Relaxed structures: BiAsSe3

Sheets with different numbers of (0001) layers were taken from layered BiAsSe3, stacked as in the bulk. Each sheet stands free in vacuum, and its atoms and in-plane lattice relaxed.

BiAsSe3 (R3m), relaxed in optB88-vdW (Quantum ESPRESSO):
{"group": "R3m", "cell": {"a": 4.012, "c": 28.47}, "sites": [["As", "3a", 0, 0, 0.2067], ["Bi", "3a", 0, 0, 0.0046], ["Se", "3a", 0, 0, 0.3969], ["Se", "3a", 0, 0, 0.6003], ["Se", "3a", 0, 0, 0.8248]]}

BiAsSe3 (R3m), relaxed in vdW-DF-C09 (SIESTA):
{"group": "R3m", "cell": {"a": 3.994, "c": 27.98}, "sites": [["As", "3a", 0, 0, 0.794], ["Bi", "3a", 0, 0, 0.995], ["Se", "3a", 0, 0, 0.1771], ["Se", "3a", 0, 0, 0.3997], ["Se", "3a", 0, 0, 0.601]]}

A sheet of BiAsSe3 (R3m), 1 layer, relaxed in r2SCAN+rVV10 (our DFT code):
5
Lattice="3.9389 0 0 -1.9694 3.4112 0 0 0 19.8462" pbc="T T F"
Se 0 2.274 6.543
Bi 0 0 8.209
Se 1.969 1.137 10.233
As 0 2.274 11.934
Se 0 0 13.3

A sheet of BiAsSe3 (R3m), 1 layer, relaxed in rVV10 (our DFT code):
5
Lattice="4.0221 0 0 -2.0111 3.4833 0 0 0 19.8462" pbc="T T F"
Se 0 2.322 6.48
Bi 0 0 8.17
Se 2.011 1.161 10.226
As 0 2.322 11.975
Se 0 0 13.368

A sheet of BiAsSe3 (R3m), 1 layer, relaxed in optB88-vdW (Quantum ESPRESSO):
5
Lattice="3.9829 0 0 -1.9914 3.4493 0 0 0 19.8462" pbc="T T F"
Se 0 2.3 6.507
Bi 0 0 8.189
Se 1.991 1.15 10.226
As 0 2.3 11.953
Se 0 0 13.344

A sheet of BiAsSe3 (R3m), 1 layer, relaxed in vdW-DF-C09 (SIESTA):
5
Lattice="3.9611 0 0 -1.9806 3.4304 0 0 0 19.8462" pbc="T T F"
Se 0 2.287 6.508
Bi 0 0 8.205
Se 1.981 1.143 10.225
As 0 2.287 11.938
Se 0 0 13.342

A sheet of BiAsSe3 (R3m), 2 layers, relaxed in r2SCAN+rVV10 (our DFT code):
10
Lattice="3.9461 0 0 -1.973 3.4174 0 0 0 29.3242" pbc="T T F"
Se 0 2.278 6.492
Bi 0 0 8.153
Se 1.973 1.139 10.175
As 0 2.278 11.869
Se 0 0 13.24
Se 1.973 1.139 16.082
Bi 0 2.278 17.752
Se 0 0 19.767
As 1.973 1.139 21.469
Se 0 2.278 22.828

A sheet of BiAsSe3 (R3m), 2 layers, relaxed in rVV10 (our DFT code):
10
Lattice="4.0375 0 0 -2.0188 3.4966 0 0 0 29.3242" pbc="T T F"
Se 0 2.331 6.482
Bi 0 0 8.162
Se 2.019 1.166 10.215
As 0 2.331 11.951
Se 0 0 13.35
Se 2.019 1.166 15.976
Bi 0 2.331 17.674
Se 0 0 19.712
As 2.019 1.166 21.463
Se 0 2.331 22.842

A sheet of BiAsSe3 (R3m), 2 layers, relaxed in optB88-vdW (Quantum ESPRESSO):
10
Lattice="3.9959 0 0 -1.998 3.4606 0 0 0 29.3242" pbc="T T F"
Se 0 2.307 6.483
Bi 0 0 8.157
Se 1.998 1.154 10.191
As 0 2.307 11.908
Se 0 0 13.304
Se 1.998 1.154 16.024
Bi 0 2.307 17.713
Se 0 0 19.737
As 1.998 1.154 21.464
Se 0 2.307 22.844

A sheet of BiAsSe3 (R3m), 2 layers, relaxed in vdW-DF-C09 (SIESTA):
10
Lattice="3.9767 0 0 -1.9883 3.4439 0 0 0 29.3242" pbc="T T F"
Se 0 2.296 6.569
Bi 0 0 8.257
Se 1.988 1.148 10.272
As 0 2.296 11.975
Se 0 0 13.384
Se 1.988 1.148 15.942
Bi 0 2.296 17.647
Se 0 0 19.653
As 1.988 1.148 21.368
Se 0 2.296 22.759

A sheet of BiAsSe3 (R3m), 3 layers, relaxed in r2SCAN+rVV10 (our DFT code):
15
Lattice="3.9502 0 0 -1.9751 3.421 0 0 0 38.8021" pbc="T T F"
Se 0 2.281 6.477
Bi 0 0 8.136
Se 1.975 1.14 10.156
As 0 2.281 11.846
Se 0 0 13.215
Se 1.975 1.14 16.032
Bi 0 2.281 17.698
Se 0 0 19.709
As 1.975 1.14 21.403
Se 0 2.281 22.767
Se 0 0 25.585
Bi 1.975 1.14 27.253
Se 0 2.281 29.263
As 0 0 30.963
Se 1.975 1.14 32.321

A sheet of BiAsSe3 (R3m), 3 layers, relaxed in rVV10 (our DFT code):
15
Lattice="4.0431 0 0 -2.0215 3.5014 0 0 0 38.8021" pbc="T T F"
Se 0 2.334 6.487
Bi 0 0 8.165
Se 2.022 1.167 10.216
As 0 2.334 11.95
Se 0 0 13.347
Se 2.022 1.167 15.97
Bi 0 2.334 17.662
Se 0 0 19.702
As 2.022 1.167 21.444
Se 0 2.334 22.833
Se 0 0 25.457
Bi 2.022 1.167 27.153
Se 0 2.334 29.188
As 0 0 30.938
Se 2.022 1.167 32.314

A sheet of BiAsSe3 (R3m), 3 layers, relaxed in vdW-DF-C09 (SIESTA):
15
Lattice="3.9807 0 0 -1.9903 3.4474 0 0 0 38.8021" pbc="T T F"
Se 0 2.298 6.611
Bi 0 0 8.298
Se 1.99 1.149 10.313
As 0 2.298 12.016
Se 0 0 13.423
Se 1.99 1.149 15.992
Bi 0 2.298 17.692
Se 0 0 19.701
As 1.99 1.149 21.409
Se 0 2.298 22.809
Se 0 0 25.383
Bi 1.99 1.149 27.087
Se 0 2.298 29.091
As 0 0 30.805
Se 1.99 1.149 32.195
